Relaxed point defects in BaErAuSe3 (Cmcm)

Each is one defect in a periodic cell, named by the atoms that it adds and removes. Nearby atoms may have rearranged, and its site needn't be the most stable one. Unless it was free, the lattice is the bulk crystal's, which may come from another functional.

One interstitial H atom (Au10Ba10Er10HSe30, charge +1), loosely relaxed in r2SCAN+rVV10:
61
Lattice="0 0 10.5841 -10.4638 -7.0441 0 10.4638 -7.0441 0" pbc="T T T"
Er -2.144 -7.075 0.057
Er 2.169 -7.073 0.073
Se -2.082 -12.191 0.441
Se 2.112 -12.197 0.446
Se -4.178 -5.133 0.466
Se 0.015 -5.119 0.5
Se 4.211 -5.138 0.481
Ba 0.002 -10.673 2.423
Ba -4.18 -10.621 2.628
Ba 4.205 -10.614 2.623
Se -6.247 -8.124 2.616
Se 6.263 -8.118 2.629
Au -4.088 -6.514 2.638
Au -0.014 -6.522 2.638
Ba -2.065 -3.522 2.628
Ba 2.083 -3.526 2.628
Se 0.01 -1.049 2.6
Se -2.065 -8.198 2.658
Se 2.07 -8.193 2.686
Au -8.309 -6.51 2.668
Au 4.073 -6.51 2.656
Au 8.323 -6.509 2.655
Se -2.046 -12.104 4.783
Se 2.072 -12.095 4.779
Se 0.019 -5.155 4.808
Se -4.207 -5.091 4.777
Se 4.252 -5.081 4.788
H 0.313 -9.963 5.097
Er 0.013 -14.062 5.243
Er -2.192 -6.986 5.211
Er -6.31 -7.038 5.259
Er 2.238 -6.97 5.252
Er 6.344 -7.035 5.273
Se -4.198 -8.955 5.744
Se -2.056 -1.919 5.744
Se 2.092 -1.917 5.738
Se 4.236 -8.961 5.757
Se 0.065 -8.854 6.027
Se -2.128 -5.927 7.833
Se 0.015 -13.002 7.895
Au -8.318 -7.555 7.907
Au 8.341 -7.553 7.915
Se -6.215 -5.98 7.906
Se 6.245 -5.974 7.919
Se 2.164 -5.912 7.882
Ba 0.02 -3.465 7.874
Ba -4.178 -3.449 7.921
Ba 4.203 -3.441 7.912
Ba -2.115 -10.58 7.979
Ba 2.159 -10.582 8.017
Au -4.075 -7.646 7.96
Au 4.095 -7.647 7.96
Au 0.011 -7.042 8.525
Se -4.2 -9.003 10.117
Se 0.014 -9.049 10.051
Se 4.227 -8.992 10.132
Se -2.069 -1.954 10.061
Se 2.097 -1.947 10.061
Er -6.282 -7.062 10.548
Er 0.013 -0.037 10.518
Er 6.317 -7.061 10.561

One interstitial H atom (Au10Ba10Er10HSe30, charge -1), loosely relaxed in r2SCAN+rVV10:
61
Lattice="0 0 10.5841 -10.4638 -7.0441 0 10.4638 -7.0441 0" pbc="T T T"
Er -6.321 -7.019 0.027
Er -0.11 -13.966 0.277
Se -2.327 -11.978 0.267
Se 2.125 -12.113 0.545
Se -4.179 -5.094 0.493
Se -0.001 -5.135 0.469
Se 4.153 -5.137 0.45
H -0.49 -12.933 2.062
Ba -4.16 -10.624 2.617
Ba -0.039 -10.59 2.597
Se -2.105 -8.123 2.643
Se 2.106 -8.129 2.625
Se 6.357 -8.099 2.604
Au 4.249 -6.538 2.64
Ba 2.178 -3.682 2.628
Ba 4.205 -10.585 2.669
Se -6.242 -8.172 2.669
Au -8.34 -6.602 2.656
Au 8.412 -6.572 2.709
Au -4.208 -6.495 2.654
Au -0.005 -6.508 2.66
Ba -2.06 -3.579 2.651
Se 0.185 -1.391 2.771
Se 2.076 -12.159 4.794
Se -4.182 -5.109 4.823
Se 0.009 -5.129 4.829
Se 4.197 -5.134 4.808
Se -2.115 -12.125 4.86
Er 2.094 -7.059 5.288
Er -6.294 -7.044 5.307
Er -2.089 -7.045 5.299
Er 6.306 -7.036 5.271
Er 0.002 -0.018 5.275
Se -4.206 -8.965 5.779
Se 0.008 -8.985 5.754
Se 4.201 -8.989 5.756
Se -2.092 -1.945 5.787
Se 2.103 -1.942 5.811
Ba -2.119 -10.579 7.906
Ba 2.062 -10.59 7.93
Au -8.248 -7.557 7.942
Au -4.073 -7.55 7.921
Au -0.006 -7.604 7.914
Au 4.055 -7.607 7.928
Au 8.286 -7.558 7.934
Se 6.193 -5.975 7.873
Se -2.052 -5.897 7.935
Se 2.058 -5.914 7.916
Se -0.004 -13.068 8.009
Se -6.231 -5.919 7.953
Ba -4.18 -3.454 7.963
Ba 0.009 -3.383 8.008
Ba 4.172 -3.446 7.984
Se -0.018 -8.975 10.084
Se 4.179 -8.982 10.092
Se -4.236 -8.918 10.094
Se -2.093 -1.88 10.136
Se 2.04 -1.857 10.149
Er 2.08 -7.069 10.543
Er 6.293 -6.979 10.525
Er -2.11 -7.04 10.569

One interstitial H atom (Au10Ba10Er10HSe30, atomic moments summing to 0.7 μB), loosely relaxed in r2SCAN+rVV10:
61
Lattice="0 0 10.5841 -10.4638 -7.0441 0 10.4638 -7.0441 0" pbc="T T T"
Er -6.304 -7.03 0.017
Er -0.024 -14.042 0.109
Se -2.274 -12.068 0.383
Se 2.104 -12.124 0.516
Se -4.189 -5.108 0.484
Se -0.01 -5.134 0.474
Se 4.148 -5.13 0.457
H -0.408 -12.888 2.206
Au 8.543 -6.565 2.548
Ba -4.195 -10.588 2.65
Se -2.12 -8.106 2.643
Se 2.141 -8.102 2.637
Se 6.402 -8.051 2.64
Au -8.405 -6.545 2.646
Au 4.293 -6.5 2.644
Ba 2.149 -3.672 2.637
Ba -2.09 -3.621 2.645
Ba 4.207 -10.572 2.66
Ba 0.003 -10.502 2.651
Se -6.297 -8.154 2.658
Au -4.254 -6.502 2.651
Au 0.011 -6.526 2.654
Se 0.101 -1.338 2.741
Se -2.121 -12.174 4.793
Se 2.076 -12.153 4.798
Se -4.191 -5.112 4.819
Se -0.003 -5.127 4.82
Se 4.175 -5.126 4.825
Er 2.084 -7.05 5.299
Er -6.298 -7.041 5.3
Er -2.099 -7.043 5.3
Er 6.271 -7.036 5.322
Er 0.004 -0.01 5.308
Se -4.207 -8.968 5.778
Se -0.005 -8.981 5.767
Se 4.19 -8.983 5.765
Se -2.098 -1.924 5.782
Se 2.089 -1.932 5.796
Ba -2.095 -10.551 7.898
Ba 2.069 -10.571 7.927
Au -8.303 -7.568 7.945
Au -4.103 -7.566 7.934
Au 0.018 -7.591 7.935
Au 4.126 -7.593 7.934
Au 8.301 -7.572 7.942
Se -6.254 -5.942 7.948
Se -2.066 -5.927 7.935
Se 2.08 -5.932 7.929
Se 6.231 -5.938 7.916
Se -0.012 -13.033 7.986
Ba -4.183 -3.48 7.951
Ba 4.164 -3.453 7.962
Ba 0 -3.437 7.974
Se -4.222 -8.956 10.097
Se -0.022 -8.989 10.094
Se 4.169 -8.989 10.097
Se -2.097 -1.898 10.126
Se 2.052 -1.893 10.133
Er 6.245 -7.029 10.531
Er 2.071 -7.059 10.555
Er -2.109 -7.049 10.567
